Relaxed structures: Fm-3m Li3Sb(110) on Pn-3m SiC2N4(100)

3 cells of Li3Sb(110) on 2 of SiC2N4(100), with [001] along [010]; the film is strained by +1.7% and −4.1% in the plane and −1.0% along its normal. The learned potential PET-MAD placed the film on the substrate, for up to three pairs of terminations. DFT then relaxed up to 6 Å on each side of the interface, with the rest of the substrate held and the rest of the film rigid, and the same atoms of each slab alone.

The interface (24 C, 90 Li, 48 N, 30 Sb and 12 Si atoms), relaxed in r2SCAN+rVV10:
204
Lattice="6.6394 0 0 0 13.2788 0 0 0 53.76" pbc="T T F"
N 6.25 0.354 6.639
N 6.25 6.994 6.639
C 5.962 1.147 7.45
C 5.962 7.787 7.45
N 5.722 2.094 8.319
N 5.722 8.734 8.319
Si 4.474 2.384 9.27
Si 4.474 9.023 9.27
N 3.151 1.415 9.5
N 3.151 8.054 9.5
C 2.099 1.264 10.093
N 4.364 3.817 10.128
C 2.099 7.904 10.093
N 4.364 10.457 10.128
C 5.108 4.778 10.273
C 5.108 11.418 10.273
N 5.747 5.762 10.457
N 5.747 12.401 10.457
N 1.057 1.089 10.648
N 1.057 7.728 10.648
Si 0.055 0.045 11.529
Si 0.055 6.684 11.529
N 5.674 0.966 12.458
N 0.966 5.674 12.458
N 5.674 7.605 12.458
N 0.966 12.313 12.458
C 4.98 1.66 13.152
C 1.66 4.98 13.152
C 4.98 8.299 13.152
C 1.66 11.619 13.152
N 4.286 2.354 13.846
N 2.354 4.286 13.846
N 4.286 8.993 13.846
N 2.354 10.925 13.846
Si 3.32 3.32 14.812
Si 3.32 9.959 14.812
N 2.354 2.354 15.778
N 4.286 4.286 15.778
N 2.354 8.993 15.778
N 4.286 10.925 15.778
C 1.66 1.66 16.472
C 4.98 4.98 16.472
C 1.66 8.299 16.472
C 4.98 11.619 16.472
N 0.966 0.966 17.166
N 5.674 5.674 17.166
N 0.966 7.605 17.166
N 5.674 12.313 17.166
Si 0 0 18.132
Si 0 6.639 18.132
N 5.674 0.966 19.098
N 0.966 5.674 19.098
N 5.674 7.605 19.098
N 0.966 12.313 19.098
C 4.98 1.66 19.792
C 1.66 4.98 19.792
C 4.98 8.299 19.792
C 1.66 11.619 19.792
N 4.286 2.354 20.486
N 2.354 4.286 20.486
N 4.286 8.993 20.486
N 2.354 10.925 20.486
Si 3.373 3.373 21.436
Si 3.339 9.979 21.446
N 4.362 10.983 22.336
N 2.42 2.413 22.445
N 4.377 4.372 22.355
N 2.414 9.068 22.536
C 5.05 5.326 22.648
C 1.272 2.188 22.728
C 4.766 11.991 22.843
N 5.717 6.286 22.991
N 0.129 1.925 23.068
C 1.769 8.432 23.318
N 5.129 12.986 23.441
N 1.491 5.135 23.673
N 1.216 12.766 23.761
Si 6.512 0.531 24.056
Si 0.318 6.273 24.194
N 1.128 7.825 24.169
C 2.172 4.497 24.482
C 2.041 12.46 24.618
Li 4.735 3.382 25.28
N 2.819 3.856 25.276
Li 4.798 12.074 25.354
N 2.817 12.166 25.502
Li 1.027 8.121 26.293
Sb 6.066 1.188 26.469
Li 1.289 3.315 26.539
Sb 6.073 5.657 26.5
Li 4.507 7.937 26.642
Li 3.229 0.562 26.67
Li 3.24 5.178 26.728
Sb 5.973 10.124 26.738
Li 3.177 10.628 26.787
Li 1.065 12.168 26.778
Li 5.632 12.25 28.554
Li 1.151 5.682 28.807
Sb 2.681 7.925 28.767
Li 6.263 8.022 28.832
Li 1.129 1.232 28.873
Sb 2.796 3.492 28.944
Li 5.929 3.537 28.873
Li 1.063 10.217 28.897
Li 4.333 1.288 29.037
Li 4.365 5.82 29.022
Li 4.398 10.024 29.013
Sb 2.768 12.349 29.031
Li 2.736 1.28 31.186
Sb 6.056 1.28 31.186
Li 1.076 3.493 31.186
Li 4.396 3.493 31.186
Li 2.736 5.706 31.186
Sb 6.056 5.706 31.186
Li 1.076 7.919 31.186
Li 4.396 7.919 31.186
Li 2.736 10.132 31.186
Sb 6.056 10.132 31.186
Li 1.076 12.345 31.186
Li 4.396 12.345 31.186
Li 1.076 1.28 33.471
Li 4.396 1.28 33.471
Sb 2.736 3.493 33.471
Li 6.056 3.493 33.471
Li 1.076 5.706 33.471
Li 4.396 5.706 33.471
Sb 2.736 7.919 33.471
Li 6.056 7.919 33.471
Li 1.076 10.132 33.471
Li 4.396 10.132 33.471
Sb 2.736 12.345 33.471
Li 6.056 12.345 33.471
Li 2.736 1.28 35.756
Sb 6.056 1.28 35.756
Li 1.076 3.493 35.756
Li 4.396 3.493 35.756
Li 2.736 5.706 35.756
Sb 6.056 5.706 35.756
Li 1.076 7.919 35.756
Li 4.396 7.919 35.756
Li 2.736 10.132 35.756
Sb 6.056 10.132 35.756
Li 1.076 12.345 35.756
Li 4.396 12.345 35.756
Li 1.076 1.28 38.041
Li 4.396 1.28 38.041
Sb 2.736 3.493 38.041
Li 6.056 3.493 38.041
Li 1.076 5.706 38.041
Li 4.396 5.706 38.041
Sb 2.736 7.919 38.041
Li 6.056 7.919 38.041
Li 1.076 10.132 38.041
Li 4.396 10.132 38.041
Sb 2.736 12.345 38.041
Li 6.056 12.345 38.041
Li 2.736 1.28 40.325
Sb 6.056 1.28 40.325
Li 1.076 3.493 40.325
Li 4.396 3.493 40.325
Li 2.736 5.706 40.325
Sb 6.056 5.706 40.325
Li 1.076 7.919 40.325
Li 4.396 7.919 40.325
Li 2.736 10.132 40.325
Sb 6.056 10.132 40.325
Li 1.076 12.345 40.325
Li 4.396 12.345 40.325
Li 1.076 1.28 42.61
Li 4.396 1.28 42.61
Sb 2.736 3.493 42.61
Li 6.056 3.493 42.61
Li 1.076 5.706 42.61
Li 4.396 5.706 42.61
Sb 2.736 7.919 42.61
Li 6.056 7.919 42.61
Li 1.076 10.132 42.61
Li 4.396 10.132 42.61
Sb 2.736 12.345 42.61
Li 6.056 12.345 42.61
Li 2.728 1.277 44.881
Li 1.135 3.491 44.851
Li 4.335 3.491 44.853
Li 2.728 5.703 44.881
Li 1.135 7.918 44.851
Li 4.335 7.917 44.853
Li 2.728 10.129 44.881
Li 1.135 12.344 44.851
Li 4.335 12.344 44.853
Sb 6.057 1.279 44.968
Sb 6.057 5.705 44.968
Sb 6.057 10.131 44.968
Li 6.055 3.491 46.847
Li 6.055 7.917 46.847
Li 6.055 12.344 46.847
Sb 2.737 3.491 47.112
Sb 2.737 7.918 47.112
Sb 2.737 12.344 47.112
Li 1.292 1.279 47.189
Li 4.178 1.279 47.188
Li 1.292 5.705 47.189
Li 4.178 5.706 47.188
Li 1.292 10.132 47.189
Li 4.178 10.132 47.188

The strained slab of Fm-3m Li3Sb(110) alone (90 Li and 30 Sb atoms), relaxed in r2SCAN+rVV10:
120
Lattice="6.6394 0 0 0 13.2788 0 0 0 34.56" pbc="T T F"
Li 4.639 3.468 6.969
Li 0.883 3.575 6.99
Li 0.881 7.903 6.961
Li 4.632 7.987 6.994
Li 0.901 12.36 6.979
Li 4.655 12.384 6.982
Sb 6.149 1.308 7.097
Sb 6.01 5.734 7.094
Sb 6.121 10.157 7.097
Li 2.609 1.315 7.395
Li 2.917 5.734 7.394
Li 2.671 10.156 7.391
Sb 2.772 3.522 9.24
Sb 2.752 7.948 9.236
Sb 2.776 12.374 9.237
Li 4.487 1.303 9.327
Li 6.052 3.511 9.296
Li 1.036 5.72 9.321
Li 6.114 7.951 9.3
Li 4.488 10.155 9.34
Li 6.085 12.369 9.294
Li 1.039 1.308 9.397
Li 4.49 5.747 9.402
Li 1.044 10.167 9.381
Li 2.766 1.307 11.595
Sb 6.086 1.307 11.595
Li 1.107 3.52 11.595
Li 4.426 3.52 11.595
Li 2.766 5.733 11.595
Sb 6.086 5.733 11.595
Li 1.107 7.946 11.595
Li 4.426 7.946 11.595
Li 2.766 10.159 11.595
Sb 6.086 10.159 11.595
Li 1.107 12.372 11.595
Li 4.426 12.372 11.595
Li 1.107 1.307 13.88
Li 4.426 1.307 13.88
Sb 2.766 3.52 13.88
Li 6.086 3.52 13.88
Li 1.107 5.733 13.88
Li 4.426 5.733 13.88
Sb 2.766 7.946 13.88
Li 6.086 7.946 13.88
Li 1.107 10.159 13.88
Li 4.426 10.159 13.88
Sb 2.766 12.372 13.88
Li 6.086 12.372 13.88
Li 2.766 1.307 16.165
Sb 6.086 1.307 16.165
Li 1.107 3.52 16.165
Li 4.426 3.52 16.165
Li 2.766 5.733 16.165
Sb 6.086 5.733 16.165
Li 1.107 7.946 16.165
Li 4.426 7.946 16.165
Li 2.766 10.159 16.165
Sb 6.086 10.159 16.165
Li 1.107 12.372 16.165
Li 4.426 12.372 16.165
Li 1.107 1.307 18.45
Li 4.426 1.307 18.45
Sb 2.766 3.52 18.45
Li 6.086 3.52 18.45
Li 1.107 5.733 18.45
Li 4.426 5.733 18.45
Sb 2.766 7.946 18.45
Li 6.086 7.946 18.45
Li 1.107 10.159 18.45
Li 4.426 10.159 18.45
Sb 2.766 12.372 18.45
Li 6.086 12.372 18.45
Li 2.766 1.307 20.735
Sb 6.086 1.307 20.735
Li 1.107 3.52 20.735
Li 4.426 3.52 20.735
Li 2.766 5.733 20.735
Sb 6.086 5.733 20.735
Li 1.107 7.946 20.735
Li 4.426 7.946 20.735
Li 2.766 10.159 20.735
Sb 6.086 10.159 20.735
Li 1.107 12.372 20.735
Li 4.426 12.372 20.735
Li 1.107 1.307 23.02
Li 4.426 1.307 23.02
Sb 2.766 3.52 23.02
Li 6.086 3.52 23.02
Li 1.107 5.733 23.02
Li 4.426 5.733 23.02
Sb 2.766 7.946 23.02
Li 6.086 7.946 23.02
Li 1.107 10.159 23.02
Li 4.426 10.159 23.02
Sb 2.766 12.372 23.02
Li 6.086 12.372 23.02
Li 2.758 1.304 25.29
Li 1.165 3.518 25.261
Li 4.366 3.518 25.262
Li 2.758 5.73 25.29
Li 1.165 7.945 25.261
Li 4.366 7.944 25.262
Li 2.758 10.156 25.29
Li 1.165 12.371 25.261
Li 4.366 12.371 25.262
Sb 6.087 1.306 25.378
Sb 6.087 5.732 25.378
Sb 6.087 10.159 25.378
Li 6.086 3.518 27.256
Li 6.086 7.945 27.256
Li 6.086 12.371 27.256
Sb 2.767 3.518 27.521
Sb 2.767 7.945 27.521
Sb 2.767 12.371 27.521
Li 1.322 1.306 27.599
Li 4.208 1.306 27.597
Li 1.322 5.732 27.599
Li 4.208 5.733 27.597
Li 1.322 10.159 27.599
Li 4.208 10.159 27.597
